Relaxed structures: Ti2B3

In Ti2B3, one B atom in 30 (site 3 of 3) was replaced by C or Al. All runs used one cell of 50 atoms, in which the atoms and the lattice relaxed.

Ti2B3 (C2/c), relaxed in r2SCAN:
{"group": "C2/c", "cell": {"a": 3.238, "b": 18.999, "c": 3.031, "beta": 90.01}, "sites": [["B", "4e", 0, 0.3363, 0.75], ["B", "4e", 0, 0.3845, 0.25], ["B", "4e", 0, 0.477, 0.25], ["Ti", "4e", 0, 0.0689, 0.25], ["Ti", "4e", 0, 0.2041, 0.75]]}

Ti2B3 (C2/c), relaxed in PBEsol:
{"group": "C2/c", "cell": {"a": 3.207, "b": 18.912, "c": 3.021, "beta": 90.01}, "sites": [["B", "4e", 0, 0.3359, 0.75], ["B", "4e", 0, 0.3843, 0.25], ["B", "4e", 0, 0.4769, 0.25], ["Ti", "4e", 0, 0.069, 0.25], ["Ti", "4e", 0, 0.2042, 0.75]]}

C substituting for B (site 3 of 3) in Ti2B3 (C2/c), 1 in 30, relaxed in r2SCAN:
50
Lattice="-3.2371 0 6.0391 6.4736 0 3.0192 -1.6185 9.4813 3.0195" pbc="T T T"
Ti 0.001 1.312 0.75
B 1.616 0.439 2.266
B 1.615 2.195 2.275
Ti 0 3.874 2.265
Ti -0.002 1.312 3.78
Ti 3.237 1.314 3.774
B -1.608 3.111 3.773
B 1.621 3.116 3.791
B 4.853 3.116 3.757
Ti -1.619 5.606 3.777
Ti 1.62 5.604 3.777
B -0.001 7.288 3.775
B -0.003 9.043 3.776
B -1.619 0.437 5.284
B 1.619 0.442 5.293
B 4.857 0.439 5.283
B -1.619 2.194 5.284
B 1.619 2.204 5.323
B 4.858 2.195 5.273
Ti 0.008 3.869 5.304
Ti 3.23 3.869 5.302
B 0.001 6.374 5.286
B 3.236 6.372 5.285
Ti -1.619 8.175 5.284
Ti 1.616 8.175 5.284
Ti -0.01 1.306 6.795
Ti 3.246 1.306 6.792
B -1.629 3.111 6.795
C 1.618 3.069 6.794
Ti -1.618 5.606 6.791
Ti 1.618 5.59 6.794
B -3.237 7.288 6.793
B 0.003 7.289 6.796
B 3.233 7.289 6.791
B -3.234 9.043 6.793
B 0.001 9.05 6.798
B 3.236 9.05 6.789
B 1.618 0.442 8.294
B 1.617 2.204 8.264
Ti 0.006 3.869 8.286
Ti 3.228 3.869 8.283
B -3.237 6.374 8.304
B 0 6.372 8.303
B 3.236 6.374 8.302
Ti -1.619 8.174 8.305
Ti 1.62 8.175 8.303
Ti 1.617 5.604 9.81
B 0 7.286 9.813
B 0 9.041 9.813
Ti 1.619 8.174 11.322

C substituting for B (site 3 of 3) in Ti2B3 (C2/c), 1 in 30, relaxed in PBEsol:
50
Lattice="-3.2059 0 6.019 6.4112 0 3.0093 -1.6029 9.4368 3.0095" pbc="T T T"
Ti 0 1.307 0.747
B 1.601 0.439 2.258
B 1.599 2.188 2.266
Ti 0 3.858 2.257
B 4.805 3.107 3.746
Ti -0.001 1.307 3.767
Ti 3.206 1.31 3.762
B -1.591 3.103 3.761
B 1.606 3.107 3.777
Ti -1.603 5.578 3.765
Ti 1.604 5.576 3.764
B 0 7.251 3.763
B -0.003 9 3.763
B -1.603 0.436 5.267
B 1.603 0.442 5.275
B 4.81 0.439 5.266
B -1.603 2.187 5.267
B 1.604 2.198 5.305
B 4.812 2.188 5.257
Ti 0.009 3.851 5.289
Ti 3.198 3.851 5.286
B 0.001 6.337 5.268
B 3.205 6.334 5.267
Ti -1.603 8.135 5.267
Ti 1.601 8.135 5.267
Ti -0.007 1.304 6.772
Ti 3.212 1.304 6.77
B -1.615 3.103 6.772
C 1.603 3.066 6.771
Ti -1.603 5.578 6.769
Ti 1.603 5.559 6.771
B -3.206 7.251 6.771
B 0.003 7.252 6.773
B 3.202 7.252 6.769
B -3.203 9 6.77
B 0.001 9.006 6.775
B 3.204 9.006 6.767
B 1.601 2.198 8.237
B 1.602 0.442 8.267
Ti 0.007 3.851 8.256
Ti 3.196 3.851 8.254
B -3.206 6.337 8.276
B 0 6.334 8.275
B 3.204 6.337 8.274
Ti -1.603 8.134 8.277
Ti 1.604 8.135 8.276
Ti 1.601 5.576 9.778
B 0 7.249 9.781
B 0 8.998 9.781
Ti 1.603 8.134 11.285

Al substituting for B (site 3 of 3) in Ti2B3 (C2/c), 1 in 30, relaxed in r2SCAN:
50
Lattice="-3.2551 0 6.1212 6.5106 0 3.0608 -1.6276 9.584 3.0606" pbc="T T T"
Ti 0.007 1.3 0.782
B 1.627 0.432 2.295
B 1.626 2.195 2.28
Ti 0 3.904 2.295
Ti -0.007 1.3 3.809
Ti 3.255 1.29 3.826
B -1.667 3.106 3.819
B 1.605 3.098 3.809
B 4.906 3.098 3.843
Ti -1.635 5.687 3.807
Ti 1.618 5.687 3.836
B -0.004 7.378 3.822
B 0.001 9.138 3.824
B 1.618 2.137 5.241
Ti -0.087 3.931 5.247
Ti 3.328 3.931 5.242
B 1.621 0.419 5.344
B -0.014 6.463 5.35
B 3.265 6.472 5.35
B -1.627 0.436 5.356
B 4.884 0.432 5.356
B -1.627 2.195 5.356
B 4.884 2.195 5.371
Ti -1.627 8.263 5.356
Ti 1.63 8.263 5.357
Ti -0.012 1.28 6.89
Ti 3.267 1.28 6.883
B -1.588 3.106 6.893
Al 1.628 3.332 6.886
Ti -1.62 5.687 6.905
Ti 1.628 5.81 6.886
B -3.251 7.378 6.89
B -0.021 7.384 6.882
B 3.277 7.384 6.891
B -3.256 9.138 6.889
B -0.007 9.131 6.879
B 3.263 9.131 6.894
B 1.634 0.419 8.429
B -3.255 6.456 8.417
B -0.009 6.472 8.423
B 3.27 6.463 8.423
Ti -1.632 8.262 8.419
Ti 1.626 8.263 8.416
B 1.638 2.137 8.532
Ti -0.072 3.931 8.531
Ti 3.343 3.931 8.526
Ti 1.638 5.687 9.936
B 0 7.384 9.947
B 0 9.141 9.947
Ti 1.632 8.262 11.475

Al substituting for B (site 3 of 3) in Ti2B3 (C2/c), 1 in 30, relaxed in PBEsol:
50
Lattice="-3.2236 0 6.1002 6.4475 0 3.0503 -1.6118 9.5407 3.0501" pbc="T T T"
Ti 0.008 1.296 0.778
B 1.611 0.43 2.288
B 1.612 2.189 2.274
Ti 0 3.886 2.288
Ti -0.008 1.296 3.797
Ti 3.224 1.287 3.813
B -1.656 3.1 3.805
B 1.587 3.093 3.797
B 4.861 3.093 3.829
Ti -1.622 5.659 3.795
Ti 1.602 5.66 3.826
B -0.006 7.34 3.809
B 0.001 9.095 3.811
B 1.601 2.13 5.223
Ti -0.087 3.916 5.225
Ti 3.296 3.917 5.221
B -1.612 0.434 5.338
B 1.605 0.416 5.327
B 4.836 0.43 5.338
B -1.612 2.189 5.338
B -0.016 6.427 5.331
B 3.234 6.435 5.331
Ti -1.612 8.225 5.338
Ti 1.613 8.224 5.339
B 4.836 2.189 5.351
Ti -0.011 1.274 6.866
Ti 3.235 1.274 6.86
B -1.567 3.1 6.871
Al 1.612 3.324 6.863
Ti -1.601 5.659 6.881
Ti 1.612 5.786 6.863
B -3.218 7.34 6.867
B -0.022 7.348 6.859
B 3.246 7.348 6.867
B -3.224 9.095 6.865
B -0.008 9.09 6.856
B 3.232 9.09 6.87
B 1.619 0.416 8.399
B -3.223 6.418 8.388
B -0.01 6.435 8.395
B 3.24 6.427 8.395
Ti -1.617 8.222 8.39
Ti 1.611 8.224 8.387
B 1.623 2.13 8.503
Ti -0.072 3.917 8.505
Ti 3.311 3.916 8.501
Ti 1.622 5.66 9.9
B 0 7.346 9.913
B 0 9.098 9.913
Ti 1.617 8.222 11.436
